Relaxed structures from a DFT study of Sn at the (11-21)[1-100] symmetric tilt grain boundary in hcp Ru

They can include metastable forms and reference structures, such as a clean host or a free molecule. Learned potentials proposed many of the starting structures, and made any amorphous part.

A periodic cell (Ru159Sn), relaxed in r2SCAN with the first 28 atoms held:
160
Lattice="9.3673 0 0 -4.6836 8.9433 0 0 0 25.8807" pbc="T T T"
Ru 2.342 2.517 0
Ru 7.025 2.517 0
Ru 0 6.989 0
Ru 4.684 6.989 0
Ru 1.033 0.376 0.723
Ru 5.717 0.376 0.723
Ru -1.309 4.848 0.723
Ru 3.375 4.848 0.723
Ru 0.158 2.822 1.337
Ru 4.842 2.822 1.337
Ru -2.184 7.294 1.337
Ru 2.5 7.294 1.337
Ru 3.35 0.806 1.944
Ru 8.034 0.806 1.944
Ru 1.008 5.278 1.944
Ru 5.692 5.278 1.944
Ru 1.333 0.806 23.937
Ru 6.017 0.806 23.937
Ru -1.008 5.278 23.937
Ru 3.675 5.278 23.937
Ru -0.158 2.822 24.543
Ru 4.526 2.822 24.543
Ru -2.5 7.294 24.543
Ru 2.184 7.294 24.543
Ru 3.65 0.376 25.157
Ru 8.334 0.376 25.157
Ru 1.309 4.848 25.157
Ru 5.992 4.848 25.157
Ru 2.499 3.231 2.604
Ru 7.182 3.23 2.603
Ru 0.158 7.703 2.606
Ru 4.84 7.704 2.604
Ru 0.973 1.206 3.246
Ru 5.657 1.207 3.245
Ru -1.369 5.678 3.244
Ru 3.315 5.679 3.244
Ru 0.191 3.66 3.882
Ru 4.874 3.662 3.883
Ru -2.151 8.134 3.881
Ru 2.533 8.133 3.883
Ru 3.311 1.632 4.532
Ru 7.995 1.633 4.533
Ru 0.969 6.104 4.534
Ru 5.654 6.104 4.534
Ru 2.531 4.077 5.181
Ru 7.214 4.076 5.184
Ru 0.188 8.547 5.181
Ru 4.871 8.55 5.18
Ru 0.972 2.049 5.825
Ru 5.658 2.045 5.828
Ru -1.369 6.519 5.824
Ru 3.316 6.522 5.825
Ru 2.53 0.018 6.469
Ru 7.211 0.018 6.457
Ru 0.189 4.486 6.466
Ru 4.871 4.487 6.46
Ru 3.319 2.464 7.097
Ru 8.002 2.455 7.101
Ru 0.976 6.921 7.099
Ru 5.657 6.928 7.095
Ru 0.191 0.429 7.746
Ru 4.872 0.425 7.744
Ru -2.148 4.89 7.744
Ru 2.531 4.906 7.739
Ru 0.976 2.869 8.399
Ru 5.657 2.879 8.389
Ru -1.371 7.33 8.392
Ru 3.31 7.338 8.401
Ru 2.535 0.825 8.988
Ru 0.191 5.321 9.032
Ru 4.887 5.334 9.039
Ru 7.205 0.836 9.067
Ru -1.347 3.294 9.69
Ru 3.346 3.344 9.663
Ru -3.697 7.77 9.672
Ru 0.978 7.753 9.686
Ru 0.128 1.242 10.299
Ru 4.896 1.247 10.291
Ru -2.192 5.723 10.324
Ru 2.511 5.723 10.352
Ru 0.959 3.743 10.949
Ru 5.69 3.678 10.978
Ru -1.333 8.093 11.007
Ru 3.338 8.148 11.004
Sn 2.47 1.686 11.631
Ru 7.184 1.674 11.594
Ru 0.159 6.137 11.604
Ru 4.87 6.176 11.561
Ru -1.288 4.114 12.246
Ru -3.679 8.533 12.245
Ru 1.033 8.576 12.21
Ru 3.512 4.216 12.308
Ru -0.135 1.95 13.035
Ru 4.712 1.945 12.96
Ru -2.358 6.418 12.961
Ru 2.263 6.444 12.996
Ru 1.304 4.053 13.63
Ru 5.98 4.075 13.657
Ru -1.026 8.524 13.688
Ru 3.636 8.534 13.693
Ru 2.16 1.593 14.318
Ru 6.877 1.623 14.277
Ru -0.144 6.085 14.276
Ru 4.508 6.067 14.261
Ru -0.997 3.646 14.92
Ru 3.667 3.632 14.901
Ru -3.365 8.096 14.902
Ru 1.321 8.117 14.911
Ru 2.167 5.685 15.548
Ru -0.168 1.212 15.57
Ru 4.503 1.216 15.567
Ru -2.518 5.686 15.557
Ru 6.047 3.238 16.19
Ru 1.36 3.253 16.2
Ru -0.982 7.71 16.198
Ru 3.704 7.705 16.197
Ru 2.145 0.793 16.837
Ru 6.827 0.797 16.848
Ru -0.196 5.265 16.843
Ru 4.488 5.259 16.83
Ru -0.975 2.825 17.493
Ru 3.709 2.826 17.497
Ru -3.319 7.297 17.491
Ru 1.369 7.297 17.487
Ru -0.195 0.383 18.143
Ru 4.493 0.383 18.138
Ru -2.535 4.857 18.136
Ru 2.151 4.857 18.141
Ru 1.366 2.418 18.78
Ru 6.048 2.421 18.782
Ru -0.978 6.892 18.782
Ru 3.708 6.889 18.781
Ru -0.188 4.455 19.418
Ru 4.496 4.454 19.416
Ru -2.53 8.925 19.42
Ru 2.153 8.925 19.418
Ru -0.975 2.02 20.056
Ru 3.708 2.018 20.054
Ru -3.317 6.49 20.053
Ru 1.365 6.491 20.055
Ru 2.153 4.052 20.698
Ru 6.837 4.051 20.698
Ru -0.19 8.523 20.699
Ru 4.494 8.522 20.697
Ru 1.371 1.612 21.348
Ru 6.055 1.611 21.347
Ru -0.97 6.084 21.347
Ru 3.713 6.083 21.347
Ru -0.191 3.644 21.999
Ru 4.493 3.644 21.998
Ru -2.533 8.115 21.999
Ru 2.151 8.116 21.999
Ru 3.708 1.194 22.636
Ru 8.392 1.194 22.636
Ru 1.367 5.665 22.636
Ru 6.05 5.665 22.636
Ru 2.184 3.222 23.276
Ru 6.868 3.223 23.276
Ru -0.157 7.694 23.276
Ru 4.526 7.693 23.277

A periodic cell (Ru159Sn), relaxed in r2SCAN with the first 28 atoms held:
160
Lattice="9.3673 0 0 -4.6836 8.9433 0 0 0 25.8807" pbc="T T T"
Ru 2.342 2.517 0
Ru 7.025 2.517 0
Ru 0 6.989 0
Ru 4.684 6.989 0
Ru 1.033 0.376 0.723
Ru 5.717 0.376 0.723
Ru -1.309 4.848 0.723
Ru 3.375 4.848 0.723
Ru 0.158 2.822 1.337
Ru 4.842 2.822 1.337
Ru -2.184 7.294 1.337
Ru 2.5 7.294 1.337
Ru 3.35 0.806 1.944
Ru 8.034 0.806 1.944
Ru 1.008 5.278 1.944
Ru 5.692 5.278 1.944
Ru 1.333 0.806 23.937
Ru 6.017 0.806 23.937
Ru -1.008 5.278 23.937
Ru 3.675 5.278 23.937
Ru -0.158 2.822 24.543
Ru 4.526 2.822 24.543
Ru -2.5 7.294 24.543
Ru 2.184 7.294 24.543
Ru 3.65 0.376 25.157
Ru 8.334 0.376 25.157
Ru 1.309 4.848 25.157
Ru 5.992 4.848 25.157
Ru 2.495 3.223 2.604
Ru 7.178 3.224 2.604
Ru 0.153 7.695 2.604
Ru 4.836 7.695 2.604
Ru 0.97 1.195 3.245
Ru 5.653 1.195 3.247
Ru -1.372 5.665 3.245
Ru 3.312 5.665 3.244
Ru 0.185 3.645 3.883
Ru 4.869 3.648 3.882
Ru -2.157 8.118 3.88
Ru 2.527 8.118 3.881
Ru 3.306 1.613 4.535
Ru 7.989 1.614 4.531
Ru 0.963 6.085 4.533
Ru 5.648 6.085 4.534
Ru 2.523 4.054 5.182
Ru 7.208 4.052 5.181
Ru 0.182 8.524 5.182
Ru 4.863 8.526 5.183
Ru 0.967 2.023 5.823
Ru 5.648 2.02 5.823
Ru -1.376 6.493 5.825
Ru 3.306 6.492 5.827
Ru 0.179 4.459 6.46
Ru 4.86 4.455 6.464
Ru -2.166 8.933 6.462
Ru 2.52 8.932 6.461
Ru 3.305 2.424 7.095
Ru 7.988 2.425 7.111
Ru 0.964 6.892 7.101
Ru 5.648 6.893 7.097
Ru 0.182 0.389 7.737
Ru 4.86 0.384 7.742
Ru -2.163 4.871 7.744
Ru 2.521 4.86 7.748
Ru 0.959 2.83 8.393
Ru 5.648 2.828 8.39
Ru -1.381 7.311 8.39
Ru 3.304 7.296 8.392
Ru 7.208 0.785 9.044
Ru 0.18 5.272 9.041
Ru 4.868 5.276 9.039
Ru 2.523 0.798 9.051
Ru -1.377 3.226 9.632
Ru 3.326 3.242 9.711
Ru -3.726 7.731 9.678
Ru 0.97 7.726 9.667
Ru 0.151 1.217 10.319
Ru 4.84 1.199 10.315
Ru -2.209 5.729 10.307
Ru 2.489 5.694 10.326
Ru 1.037 3.627 10.946
Ru 5.624 3.601 10.945
Ru -1.351 8.101 11.011
Ru 3.348 8.097 10.989
Ru 2.488 1.607 11.63
Ru 7.179 1.556 11.643
Ru 0.209 6.144 11.553
Ru 4.853 6.072 11.589
Ru 3.368 4.077 12.225
Ru -3.678 8.543 12.192
Ru 1.022 8.539 12.223
Sn -1.256 4.079 12.274
Ru 0.087 1.892 12.916
Ru 4.698 1.933 12.912
Ru 2.33 6.424 12.969
Ru -2.416 6.488 13.004
Ru 5.9 4.106 13.635
Ru 1.36 4.099 13.704
Ru -1.019 8.586 13.675
Ru 3.635 8.58 13.66
Ru 2.203 1.67 14.32
Ru 6.868 1.679 14.304
Ru -0.136 6.143 14.272
Ru 4.542 6.163 14.286
Ru 3.677 3.693 14.897
Ru -3.344 8.155 14.903
Ru 1.336 8.161 14.896
Ru -0.991 3.679 14.951
Ru -0.15 1.253 15.557
Ru 4.542 1.262 15.562
Ru -2.5 5.735 15.552
Ru 2.176 5.742 15.57
Ru 1.364 3.29 16.207
Ru 6.057 3.292 16.199
Ru -0.966 7.768 16.195
Ru 3.714 7.764 16.198
Ru 2.157 0.835 16.843
Ru 6.842 0.838 16.838
Ru -0.184 5.323 16.846
Ru 4.499 5.306 16.833
Ru -0.961 2.87 17.484
Ru 3.724 2.869 17.495
Ru -3.304 7.333 17.483
Ru 1.378 7.337 17.492
Ru -0.18 0.422 18.139
Ru 4.502 0.424 18.139
Ru -2.526 4.893 18.142
Ru 2.161 4.892 18.142
Ru 1.376 2.452 18.787
Ru 6.058 2.452 18.78
Ru -0.969 6.925 18.784
Ru 3.718 6.925 18.782
Ru 2.162 0.01 19.419
Ru 6.847 0.013 19.419
Ru -0.181 4.482 19.42
Ru 4.504 4.484 19.42
Ru -0.968 2.044 20.057
Ru 3.715 2.046 20.055
Ru -3.311 6.517 20.053
Ru 1.373 6.518 20.054
Ru 2.159 4.076 20.699
Ru 6.843 4.074 20.697
Ru -0.183 8.547 20.699
Ru 4.501 8.545 20.698
Ru 1.377 1.631 21.346
Ru 6.06 1.632 21.347
Ru -0.966 6.103 21.347
Ru 3.718 6.103 21.347
Ru -0.188 3.66 22
Ru 4.496 3.658 21.999
Ru -2.53 8.131 21.998
Ru 2.154 8.132 21.998
Ru 3.712 1.206 22.637
Ru 8.396 1.205 22.636
Ru 1.371 5.677 22.637
Ru 6.054 5.677 22.636
Ru 2.186 3.229 23.277
Ru 6.869 3.23 23.277
Ru -0.157 7.701 23.277
Ru 4.527 7.7 23.277

A periodic cell (Ru159Sn), relaxed in r2SCAN with the first 28 atoms held:
160
Lattice="9.3673 0 0 -4.6836 8.9433 0 0 0 25.8807" pbc="T T T"
Ru 2.342 2.517 0
Ru 7.025 2.517 0
Ru 0 6.989 0
Ru 4.684 6.989 0
Ru 1.033 0.376 0.723
Ru 5.717 0.376 0.723
Ru -1.309 4.848 0.723
Ru 3.375 4.848 0.723
Ru 0.158 2.822 1.337
Ru 4.842 2.822 1.337
Ru -2.184 7.294 1.337
Ru 2.5 7.294 1.337
Ru 3.35 0.806 1.944
Ru 8.034 0.806 1.944
Ru 1.008 5.278 1.944
Ru 5.692 5.278 1.944
Ru 1.333 0.806 23.937
Ru 6.017 0.806 23.937
Ru -1.008 5.278 23.937
Ru 3.675 5.278 23.937
Ru -0.158 2.822 24.543
Ru 4.526 2.822 24.543
Ru -2.5 7.294 24.543
Ru 2.184 7.294 24.543
Ru 3.65 0.376 25.157
Ru 8.334 0.376 25.157
Ru 1.309 4.848 25.157
Ru 5.992 4.848 25.157
Ru 2.499 3.227 2.603
Ru 7.181 3.227 2.604
Ru 0.157 7.699 2.603
Ru 4.84 7.698 2.603
Ru 0.974 1.2 3.243
Ru 5.658 1.199 3.244
Ru -1.368 5.671 3.244
Ru 3.315 5.671 3.244
Ru 0.191 3.652 3.881
Ru 4.875 3.652 3.881
Ru -2.15 8.125 3.883
Ru 2.534 8.126 3.881
Ru 3.314 1.623 4.533
Ru 7.998 1.621 4.534
Ru 0.972 6.094 4.532
Ru 5.656 6.093 4.533
Ru 2.532 4.064 5.183
Ru 7.216 4.064 5.183
Ru 0.191 8.536 5.183
Ru 4.874 8.535 5.179
Ru 0.975 2.03 5.821
Ru 5.66 2.033 5.825
Ru -1.366 6.503 5.827
Ru 3.319 6.505 5.826
Ru 2.532 -0.001 6.457
Ru 7.215 0.002 6.462
Ru 0.188 4.472 6.46
Ru 4.873 4.47 6.462
Ru 3.321 2.433 7.098
Ru 8.003 2.437 7.098
Ru 0.98 6.912 7.095
Ru 5.663 6.909 7.096
Ru 4.883 0.406 7.739
Ru -2.146 4.875 7.747
Ru 2.536 4.877 7.737
Ru 0.201 0.409 7.75
Ru 5.664 2.844 8.394
Ru 0.977 2.859 8.384
Ru -1.362 7.315 8.39
Ru 3.319 7.317 8.388
Ru 2.54 0.812 9.043
Ru 7.231 0.816 9.044
Ru 0.197 5.301 9.038
Ru 4.885 5.286 9.042
Ru -1.359 3.27 9.689
Ru 3.325 3.276 9.673
Ru -3.7 7.729 9.686
Ru 0.99 7.739 9.686
Ru 0.177 1.225 10.266
Ru 4.846 1.237 10.337
Ru -2.176 5.715 10.312
Ru 2.512 5.724 10.318
Ru 1.04 3.69 10.954
Ru 5.703 3.668 10.986
Ru -1.314 8.113 10.978
Ru 3.365 8.136 10.983
Ru 2.579 1.619 11.546
Ru 7.144 1.625 11.589
Ru 0.194 6.1 11.61
Ru 4.842 6.104 11.598
Ru -1.347 4.141 12.185
Ru 3.372 4.086 12.202
Ru -3.611 8.536 12.242
Ru 1.047 8.546 12.243
Sn -0.001 1.968 12.941
Ru 4.683 1.956 12.94
Ru 2.379 6.422 12.914
Ru -2.375 6.422 12.959
Ru -1.051 8.548 13.637
Ru 3.606 8.536 13.638
Ru 1.342 4.145 13.693
Ru 5.991 4.089 13.678
Ru 2.221 1.627 14.29
Ru 6.785 1.621 14.334
Ru -0.199 6.103 14.275
Ru 4.522 6.107 14.286
Ru -1.043 3.692 14.926
Ru 3.662 3.67 14.895
Ru -3.366 8.138 14.897
Ru 1.313 8.115 14.902
Ru 4.519 1.239 15.544
Ru -0.179 1.228 15.615
Ru -2.512 5.724 15.562
Ru 2.176 5.716 15.569
Ru 1.357 3.273 16.191
Ru 6.041 3.279 16.207
Ru -0.992 7.742 16.196
Ru 3.698 7.732 16.196
Ru 2.134 0.817 16.836
Ru 6.826 0.813 16.836
Ru -0.2 5.302 16.843
Ru 4.48 5.287 16.839
Ru 3.701 2.844 17.487
Ru -0.98 2.861 17.496
Ru -3.321 7.319 17.492
Ru 1.36 7.317 17.49
Ru -0.202 0.409 18.13
Ru 4.483 0.407 18.143
Ru -2.538 4.879 18.143
Ru 2.146 4.876 18.133
Ru 1.363 2.439 18.782
Ru 6.045 2.435 18.782
Ru -0.982 6.914 18.785
Ru 3.703 6.911 18.784
Ru 2.151 0.001 19.418
Ru -0.19 4.472 19.421
Ru 4.492 4.469 19.418
Ru 2.15 8.942 19.422
Ru -0.978 2.032 20.059
Ru 3.704 2.035 20.055
Ru -3.322 6.507 20.054
Ru 1.364 6.505 20.053
Ru 2.149 4.065 20.698
Ru 6.833 4.066 20.698
Ru -0.192 8.536 20.698
Ru 4.491 8.536 20.702
Ru 1.368 1.622 21.346
Ru 6.052 1.624 21.348
Ru -0.973 6.095 21.348
Ru 3.711 6.093 21.347
Ru -0.193 3.652 21.999
Ru 4.49 3.652 21.999
Ru -2.535 8.125 21.998
Ru 2.148 8.124 21.996
Ru 3.708 1.2 22.637
Ru 8.391 1.202 22.637
Ru 1.366 5.672 22.637
Ru 6.05 5.672 22.637
Ru 2.183 3.227 23.276
Ru 6.866 3.227 23.277
Ru -0.159 7.698 23.277
Ru 4.525 7.697 23.277

A periodic cell (Ru159Sn), relaxed in r2SCAN with the first 28 atoms held:
160
Lattice="9.3673 0 0 -4.6836 8.9433 0 0 0 25.8807" pbc="T T T"
Ru 2.342 2.517 0
Ru 7.025 2.517 0
Ru 0 6.989 0
Ru 4.684 6.989 0
Ru 1.033 0.376 0.723
Ru 5.717 0.376 0.723
Ru -1.309 4.848 0.723
Ru 3.375 4.848 0.723
Ru 0.158 2.822 1.337
Ru 4.842 2.822 1.337
Ru -2.184 7.294 1.337
Ru 2.5 7.294 1.337
Ru 3.35 0.806 1.944
Ru 8.034 0.806 1.944
Ru 1.008 5.278 1.944
Ru 5.692 5.278 1.944
Ru 1.333 0.806 23.937
Ru 6.017 0.806 23.937
Ru -1.008 5.278 23.937
Ru 3.675 5.278 23.937
Ru -0.158 2.822 24.543
Ru 4.526 2.822 24.543
Ru -2.5 7.294 24.543
Ru 2.184 7.294 24.543
Ru 3.65 0.376 25.157
Ru 8.334 0.376 25.157
Ru 1.309 4.848 25.157
Ru 5.992 4.848 25.157
Ru 2.497 3.234 2.604
Ru 7.181 3.235 2.603
Ru 0.156 7.708 2.602
Ru 4.84 7.706 2.604
Ru 0.97 1.211 3.244
Ru 5.654 1.211 3.245
Ru -1.37 5.683 3.246
Ru 3.312 5.682 3.246
Ru 0.189 3.666 3.878
Ru 4.872 3.668 3.881
Ru -2.154 8.14 3.884
Ru 2.532 8.139 3.884
Ru 3.31 1.643 4.532
Ru 7.992 1.641 4.532
Ru 0.967 6.112 4.529
Ru 5.65 6.111 4.533
Ru 2.529 4.089 5.185
Ru 7.211 4.085 5.186
Ru 0.185 8.561 5.18
Ru 4.869 8.557 5.178
Ru 0.968 2.058 5.83
Ru 5.655 2.058 5.821
Ru -1.372 6.531 5.826
Ru 3.31 6.527 5.834
Ru 2.526 0.032 6.461
Ru 7.208 0.025 6.464
Ru 0.18 4.507 6.454
Ru 4.864 4.498 6.461
Ru 3.313 2.473 7.107
Ru 7.998 2.472 7.103
Ru 0.975 6.949 7.087
Ru 5.651 6.933 7.096
Ru 0.188 0.434 7.742
Ru 4.873 0.436 7.747
Ru -2.158 4.921 7.737
Ru 2.528 4.911 7.756
Ru 0.974 2.871 8.342
Ru 5.661 2.876 8.412
Ru -1.384 7.374 8.392
Ru 3.313 7.36 8.393
Ru 2.531 0.857 9.048
Ru 4.87 5.33 9.048
Ru 0.175 5.383 9.006
Ru 7.217 0.847 9.053
Ru -1.404 3.308 9.651
Ru 3.362 3.296 9.671
Ru -3.695 7.78 9.667
Ru 0.973 7.774 9.693
Ru 0.146 1.216 10.326
Ru 4.846 1.27 10.335
Ru -2.19 5.757 10.335
Ru 2.534 5.802 10.323
Sn 1.02 3.701 11.004
Ru 5.699 3.701 10.99
Ru -1.349 8.191 10.98
Ru 3.346 8.172 11.013
Ru 2.555 1.628 11.629
Ru 7.219 1.69 11.569
Ru 0.093 6.243 11.606
Ru 4.868 6.189 11.573
Ru -3.646 8.6 12.239
Ru 1.078 8.629 12.248
Ru -1.295 4.119 12.27
Ru 3.569 4.179 12.357
Ru -0.082 1.9 13.031
Ru 4.65 1.938 13.001
Ru -2.369 6.434 12.962
Ru 2.269 6.418 12.969
Ru 5.967 4.051 13.64
Ru 1.347 4.019 13.695
Ru -1.016 8.521 13.677
Ru 3.635 8.501 13.68
Ru 2.185 1.576 14.287
Ru 6.877 1.599 14.271
Ru -0.153 6.049 14.264
Ru 4.503 6.054 14.273
Ru -0.987 3.618 14.914
Ru 3.671 3.614 14.919
Ru -3.353 8.083 14.899
Ru 1.323 8.088 14.899
Ru -2.514 5.662 15.543
Ru -0.168 1.187 15.569
Ru 4.518 1.194 15.573
Ru 2.173 5.676 15.561
Ru 1.366 3.223 16.198
Ru 6.059 3.222 16.2
Ru -0.977 7.687 16.186
Ru 3.71 7.686 16.201
Ru 2.151 0.777 16.841
Ru 6.835 0.776 16.837
Ru -0.194 5.25 16.843
Ru 4.494 5.242 16.839
Ru -0.971 2.808 17.492
Ru 3.716 2.806 17.503
Ru -3.311 7.28 17.486
Ru 1.371 7.281 17.491
Ru -0.186 0.367 18.141
Ru 4.496 0.366 18.139
Ru -2.528 4.843 18.137
Ru 2.154 4.841 18.139
Ru 1.37 2.406 18.783
Ru 6.054 2.406 18.779
Ru -0.974 6.877 18.782
Ru 3.711 6.877 18.782
Ru -0.183 4.441 19.416
Ru 4.5 4.442 19.418
Ru -2.526 8.912 19.417
Ru 2.158 8.913 19.417
Ru -0.972 2.008 20.055
Ru 3.711 2.007 20.055
Ru -3.315 6.48 20.053
Ru 1.369 6.48 20.054
Ru 2.155 4.042 20.699
Ru 6.839 4.042 20.698
Ru -0.186 8.514 20.698
Ru 4.497 8.513 20.7
Ru 1.373 1.603 21.349
Ru 6.057 1.604 21.348
Ru -0.968 6.075 21.347
Ru 3.715 6.076 21.348
Ru -0.188 3.638 21.999
Ru 4.495 3.637 21.999
Ru -2.53 8.109 21.998
Ru 2.153 8.109 21.999
Ru 3.71 1.189 22.636
Ru 8.393 1.189 22.635
Ru 1.368 5.661 22.636
Ru 6.052 5.661 22.635
Ru 2.186 3.219 23.276
Ru 6.869 3.219 23.276
Ru -0.156 7.69 23.275
Ru 4.528 7.691 23.275

A periodic cell (Ru159Sn), relaxed in r2SCAN with the first 28 atoms held:
160
Lattice="9.3673 0 0 -4.6836 8.9433 0 0 0 25.8807" pbc="T T T"
Ru 2.342 2.517 0
Ru 7.025 2.517 0
Ru 0 6.989 0
Ru 4.684 6.989 0
Ru 1.033 0.376 0.723
Ru 5.717 0.376 0.723
Ru -1.309 4.848 0.723
Ru 3.375 4.848 0.723
Ru 0.158 2.822 1.337
Ru 4.842 2.822 1.337
Ru -2.184 7.294 1.337
Ru 2.5 7.294 1.337
Ru 3.35 0.806 1.944
Ru 8.034 0.806 1.944
Ru 1.008 5.278 1.944
Ru 5.692 5.278 1.944
Ru 1.333 0.806 23.937
Ru 6.017 0.806 23.937
Ru -1.008 5.278 23.937
Ru 3.675 5.278 23.937
Ru -0.158 2.822 24.543
Ru 4.526 2.822 24.543
Ru -2.5 7.294 24.543
Ru 2.184 7.294 24.543
Ru 3.65 0.376 25.157
Ru 8.334 0.376 25.157
Ru 1.309 4.848 25.157
Ru 5.992 4.848 25.157
Ru 2.498 3.23 2.605
Ru 7.182 3.23 2.603
Ru 0.157 7.7 2.604
Ru 4.84 7.701 2.604
Ru 0.973 1.202 3.24
Ru 5.657 1.204 3.243
Ru -1.37 5.676 3.246
Ru 3.315 5.675 3.246
Ru 0.189 3.657 3.879
Ru 4.873 3.658 3.881
Ru -2.151 8.13 3.881
Ru 2.532 8.132 3.879
Ru 3.31 1.627 4.535
Ru 7.993 1.631 4.534
Ru 0.969 6.103 4.53
Ru 5.652 6.1 4.529
Ru 2.53 4.073 5.182
Ru 7.215 4.071 5.187
Ru 0.187 8.546 5.181
Ru 4.874 8.543 5.19
Ru 0.973 2.048 5.822
Ru 5.658 2.043 5.824
Ru -1.37 6.509 5.83
Ru 3.314 6.517 5.827
Ru 2.526 0.013 6.466
Ru 7.211 0.014 6.463
Ru 0.18 4.491 6.451
Ru 4.87 4.475 6.46
Ru 7.998 2.446 7.106
Ru 3.317 2.454 7.096
Ru 0.976 6.918 7.101
Ru 5.657 6.914 7.101
Ru 0.179 0.403 7.703
Ru -2.157 4.894 7.736
Ru 2.544 4.905 7.742
Ru 4.873 0.406 7.756
Ru 0.988 2.913 8.352
Ru 5.651 2.863 8.393
Ru -1.367 7.319 8.396
Ru 3.314 7.322 8.401
Ru 2.579 0.819 9.021
Ru 7.181 0.82 9.022
Ru 4.866 5.29 9.043
Ru 0.2 5.29 9.059
Ru -1.395 3.339 9.675
Ru 3.31 3.283 9.693
Ru -3.69 7.684 9.689
Ru 0.983 7.746 9.697
Ru 4.833 1.252 10.334
Ru -2.18 5.724 10.34
Ru 2.515 5.721 10.327
Sn 0.174 1.257 10.354
Ru 1.042 3.745 11.018
Ru 5.68 3.686 10.988
Ru -1.338 8.139 10.983
Ru 3.315 8.079 11.026
Ru 2.567 1.632 11.63
Ru 4.861 6.138 11.619
Ru 0.149 6.15 11.614
Ru 7.087 1.694 11.655
Ru -1.295 4.114 12.224
Ru 3.383 4.106 12.231
Ru 1.046 8.564 12.245
Ru -3.587 8.549 12.317
Ru 4.744 1.962 12.905
Ru -2.313 6.403 12.95
Ru -0.117 1.954 13.046
Ru 2.323 6.418 12.963
Ru 1.296 4.066 13.658
Ru 6.002 4.092 13.676
Ru 3.633 8.528 13.684
Ru -1.055 8.574 13.653
Ru 2.126 1.615 14.283
Ru 6.879 1.631 14.299
Ru -0.156 6.106 14.291
Ru 4.511 6.091 14.294
Ru 3.667 3.628 14.88
Ru -1.013 3.657 14.92
Ru -3.355 8.106 14.908
Ru 1.328 8.123 14.906
Ru 2.185 5.688 15.547
Ru -0.158 1.228 15.567
Ru 4.503 1.225 15.565
Ru -2.502 5.696 15.572
Ru 6.042 3.249 16.193
Ru 1.366 3.257 16.203
Ru -0.98 7.726 16.197
Ru 3.702 7.724 16.203
Ru 2.148 0.799 16.834
Ru 6.82 0.801 16.846
Ru -0.192 5.278 16.845
Ru 4.488 5.271 16.836
Ru -0.973 2.832 17.491
Ru 3.71 2.836 17.491
Ru -3.317 7.304 17.497
Ru 1.371 7.303 17.488
Ru -0.193 0.391 18.146
Ru 4.492 0.393 18.133
Ru -2.533 4.864 18.139
Ru 2.154 4.863 18.14
Ru 1.366 2.425 18.781
Ru 6.05 2.427 18.784
Ru -0.976 6.899 18.783
Ru 3.708 6.895 18.783
Ru -0.187 4.46 19.419
Ru 4.498 4.459 19.419
Ru -2.53 8.931 19.42
Ru 2.155 8.93 19.417
Ru -0.976 2.025 20.057
Ru 3.709 2.023 20.052
Ru -3.316 6.495 20.056
Ru 1.367 6.497 20.054
Ru 2.153 4.056 20.698
Ru 6.837 4.056 20.699
Ru -0.189 8.528 20.699
Ru 4.494 8.527 20.699
Ru 1.371 1.617 21.348
Ru 6.056 1.615 21.346
Ru -0.969 6.087 21.348
Ru 3.713 6.087 21.348
Ru -0.191 3.648 21.999
Ru 4.493 3.646 21.998
Ru -2.532 8.119 21.998
Ru 2.151 8.118 21.999
Ru 3.709 1.197 22.636
Ru 8.393 1.196 22.637
Ru 1.368 5.667 22.637
Ru 6.051 5.668 22.636
Ru 2.185 3.224 23.276
Ru 6.868 3.224 23.276
Ru -0.157 7.695 23.276
Ru 4.526 7.695 23.277
